Relaxed structures: F-43m ZnSe(110) on Fm-3m MgO(100)

3 cells of ZnSe(110) on 8 of MgO(100), with [1-10] along [001]; the film is strained by +4.8% and −1.1% in the plane and −0.5% along its normal. The learned potential PET-MAD placed the film on the substrate, for up to three pairs of terminations. DFT then relaxed up to 6 Å on each side of the interface, with the rest of the substrate held and the rest of the film rigid, and the same atoms of each slab alone.

The interface (72 Mg, 72 O, 30 Se and 30 Zn atoms), relaxed in r2SCAN+rVV10:
204
Lattice="2.9591 2.9591 0 -11.8363 11.8363 0 0 0 51.2" pbc="T T F"
O 1.477 1.479 6.67
Mg -0.003 2.959 6.686
Mg 2.956 2.959 6.686
O -1.482 4.438 6.67
O 1.477 4.438 6.67
Mg -2.962 5.918 6.686
Mg -0.003 5.918 6.686
O -4.441 7.397 6.67
O -1.482 7.397 6.67
Mg -5.921 8.877 6.686
Mg -2.962 8.877 6.686
O -7.4 10.357 6.67
O -4.441 10.356 6.67
Mg -8.88 11.836 6.686
Mg -5.921 11.836 6.686
O -7.4 13.316 6.67
Mg 1.477 1.479 8.774
O -0.003 2.958 8.793
O 2.956 2.958 8.793
Mg -1.482 4.439 8.774
Mg 1.477 4.439 8.774
O -2.962 5.918 8.793
O -0.003 5.918 8.793
Mg -4.441 7.397 8.774
Mg -1.482 7.397 8.774
O -5.921 8.877 8.793
O -2.962 8.877 8.793
Mg -7.4 10.357 8.774
Mg -4.441 10.357 8.774
O -8.88 11.836 8.793
O -5.921 11.836 8.793
Mg -7.4 13.316 8.774
O 1.478 1.479 10.886
Mg -0.002 2.959 10.868
Mg 2.957 2.959 10.868
O -1.481 4.438 10.886
O 1.478 4.438 10.886
Mg -2.961 5.918 10.868
Mg -0.002 5.918 10.868
O -4.44 7.397 10.886
O -1.481 7.397 10.886
Mg -5.92 8.877 10.868
Mg -2.961 8.877 10.868
O -7.4 10.356 10.886
O -4.44 10.356 10.886
Mg -8.879 11.836 10.868
Mg -5.92 11.836 10.868
O -7.4 13.315 10.886
O 0 0 12.968
Mg -1.479 1.479 12.968
Mg 1.48 1.48 12.968
O -2.959 2.959 12.968
O 0 2.959 12.968
Mg -4.439 4.439 12.968
Mg -1.48 4.439 12.968
O -5.918 5.918 12.968
O -2.959 5.918 12.968
Mg -7.398 7.398 12.968
Mg -4.439 7.398 12.968
O -8.877 8.877 12.968
O -5.918 8.877 12.968
Mg -10.357 10.357 12.968
Mg -7.398 10.357 12.968
O -8.877 11.836 12.968
Mg 0 0 15.061
O -1.479 1.479 15.061
O 1.48 1.48 15.061
Mg -2.959 2.959 15.061
Mg 0 2.959 15.061
O -4.439 4.439 15.061
O -1.48 4.439 15.061
Mg -5.918 5.918 15.061
Mg -2.959 5.918 15.061
O -7.398 7.398 15.061
O -4.439 7.398 15.061
Mg -8.877 8.877 15.061
Mg -5.918 8.877 15.061
O -10.357 10.357 15.061
O -7.398 10.357 15.061
Mg -8.877 11.836 15.061
O 0 0 17.153
Mg -1.479 1.479 17.153
Mg 1.48 1.48 17.153
O -2.959 2.959 17.153
O 0 2.959 17.153
Mg -4.439 4.439 17.153
Mg -1.48 4.439 17.153
O -5.918 5.918 17.153
O -2.959 5.918 17.153
Mg -7.398 7.398 17.153
Mg -4.439 7.398 17.153
O -8.877 8.877 17.153
O -5.918 8.877 17.153
Mg -10.357 10.357 17.153
Mg -7.398 10.357 17.153
O -8.877 11.836 17.153
O -1.48 1.481 19.248
Mg -2.961 2.961 19.248
Mg 0.001 2.96 19.244
Mg -11.834 11.834 19.248
Mg -8.875 11.834 19.249
O 1.48 1.479 19.25
O -1.482 4.441 19.253
Mg -2.962 5.92 19.253
O -4.44 7.397 19.262
O -1.482 7.399 19.257
Mg -5.919 8.876 19.257
Mg -2.962 8.878 19.258
O -10.354 10.354 19.253
O -7.396 10.354 19.259
O -4.439 10.355 19.261
Mg -5.917 11.833 19.257
Mg -1.477 1.481 21.337
Mg 1.48 1.48 21.345
O -2.96 2.96 21.347
O -0.001 2.964 21.337
Mg -1.48 4.438 21.347
O -11.834 11.835 21.342
O -8.878 11.838 21.345
O -2.957 5.915 21.36
Mg -4.442 7.394 21.368
Mg -1.481 7.398 21.359
O -5.918 8.873 21.365
O -2.963 8.875 21.368
Mg -10.355 10.355 21.353
Mg -7.4 10.354 21.364
Mg -4.442 10.356 21.371
O -5.92 11.833 21.364
Mg -0.006 0.008 23.435
O -1.477 1.489 23.41
Mg -2.954 2.954 23.426
Mg 0.012 2.955 23.412
O -4.423 4.424 23.448
Mg -2.955 5.913 23.448
Mg -5.929 8.882 23.441
Mg -8.88 11.842 23.409
O 1.479 1.482 23.483
O -1.471 4.428 23.532
O -4.447 7.391 23.517
Mg -2.957 8.865 23.469
O -10.368 10.372 23.468
O -7.41 10.357 23.479
O -4.439 10.351 23.503
Mg -5.927 11.836 23.485
Se 1.326 4.125 26.507
Se -2.654 8.118 26.507
Se -6.593 12.067 26.496
Zn -0.937 3.433 26.997
Zn -4.892 7.401 27.005
Zn -8.826 11.334 27.066
Zn -1.697 7.172 28.527
Zn -5.651 11.111 28.519
Zn 2.225 3.22 28.559
Se -2.222 4.732 28.574
Se -6.181 8.681 28.59
Se -10.128 12.62 28.619
Zn -1.207 3.71 30.578
Se 1.226 4.235 30.577
Zn -5.15 7.648 30.579
Se -2.71 8.168 30.558
Zn -9.09 11.584 30.594
Se -6.655 12.109 30.559
Zn 2.242 3.217 32.554
Se -2.228 4.727 32.553
Zn -1.704 7.163 32.554
Se -6.173 8.672 32.553
Zn -5.649 11.108 32.554
Se -10.119 12.618 32.553
Zn -1.211 3.71 34.538
Se 1.224 4.234 34.538
Zn -5.156 7.656 34.538
Se -2.721 8.179 34.538
Zn -9.101 11.601 34.538
Se -6.667 12.125 34.538
Zn 2.242 3.217 36.523
Se -2.228 4.727 36.522
Zn -1.704 7.163 36.523
Se -6.173 8.672 36.522
Zn -5.649 11.108 36.523
Se -10.119 12.618 36.522
Zn -1.211 3.71 38.508
Se 1.224 4.234 38.507
Zn -5.156 7.656 38.508
Se -2.721 8.179 38.507
Zn -9.101 11.601 38.508
Se -6.667 12.125 38.507
Zn 2.251 3.213 40.47
Se -2.215 4.717 40.503
Zn -1.694 7.158 40.47
Se -6.161 8.663 40.503
Zn -5.64 11.104 40.47
Se -10.106 12.608 40.503
Zn -1.209 3.713 42.534
Se 1.227 4.234 42.465
Zn -5.154 7.659 42.534
Se -2.719 8.18 42.465
Zn -9.099 11.604 42.534
Se -6.664 12.125 42.465
Zn 2.542 2.92 43.993
Zn -1.404 6.866 43.993
Zn -5.349 10.811 43.993
Se -2.137 4.64 44.583
Se -6.082 8.586 44.583
Se -10.028 12.531 44.583

The strained slab of F-43m ZnSe(110) alone (30 Se and 30 Zn atoms), relaxed in r2SCAN+rVV10:
60
Lattice="2.9591 2.9591 0 -11.8363 11.8363 0 0 0 32" pbc="T T F"
Se 1.303 4.139 6.947
Se -2.64 8.087 6.945
Se -6.588 12.03 6.949
Zn -0.921 3.405 7.538
Zn -4.864 7.352 7.537
Zn -8.813 11.295 7.539
Zn 2.232 3.212 8.997
Zn -1.713 7.158 8.994
Zn -5.655 11.103 8.997
Se -2.236 4.719 9.067
Se -6.179 8.665 9.066
Se -10.127 12.609 9.068
Se 1.227 4.215 11.029
Se -2.715 8.162 11.029
Se -6.662 12.106 11.03
Zn -1.211 3.696 11.061
Zn -5.153 7.643 11.06
Zn -9.1 11.588 11.062
Zn 2.232 3.209 13.025
Se -2.238 4.719 13.024
Zn -1.714 7.155 13.025
Se -6.183 8.665 13.024
Zn -5.659 11.1 13.025
Se -10.129 12.61 13.024
Zn -1.221 3.703 15.01
Se 1.214 4.226 15.009
Zn -5.166 7.648 15.01
Se -2.731 8.172 15.009
Zn -9.111 11.594 15.01
Se -6.677 12.117 15.009
Zn 2.232 3.209 16.994
Se -2.238 4.719 16.994
Zn -1.714 7.155 16.994
Se -6.183 8.665 16.994
Zn -5.659 11.1 16.994
Se -10.129 12.61 16.994
Zn -1.221 3.703 18.979
Se 1.214 4.226 18.978
Zn -5.166 7.648 18.979
Se -2.731 8.172 18.978
Zn -9.111 11.594 18.979
Se -6.677 12.117 18.978
Zn 2.241 3.205 20.941
Zn -1.704 7.151 20.941
Zn -5.65 11.096 20.941
Se -2.225 4.71 20.975
Se -6.171 8.655 20.975
Se -10.116 12.6 20.975
Se 1.217 4.227 22.937
Se -2.729 8.172 22.937
Se -6.674 12.117 22.937
Zn -1.218 3.705 23.006
Zn -5.164 7.651 23.006
Zn -9.109 11.596 23.006
Zn 2.532 2.913 24.465
Zn -1.414 6.858 24.465
Zn -5.359 10.803 24.465
Se -2.147 4.633 25.055
Se -6.092 8.578 25.055
Se -10.038 12.524 25.055
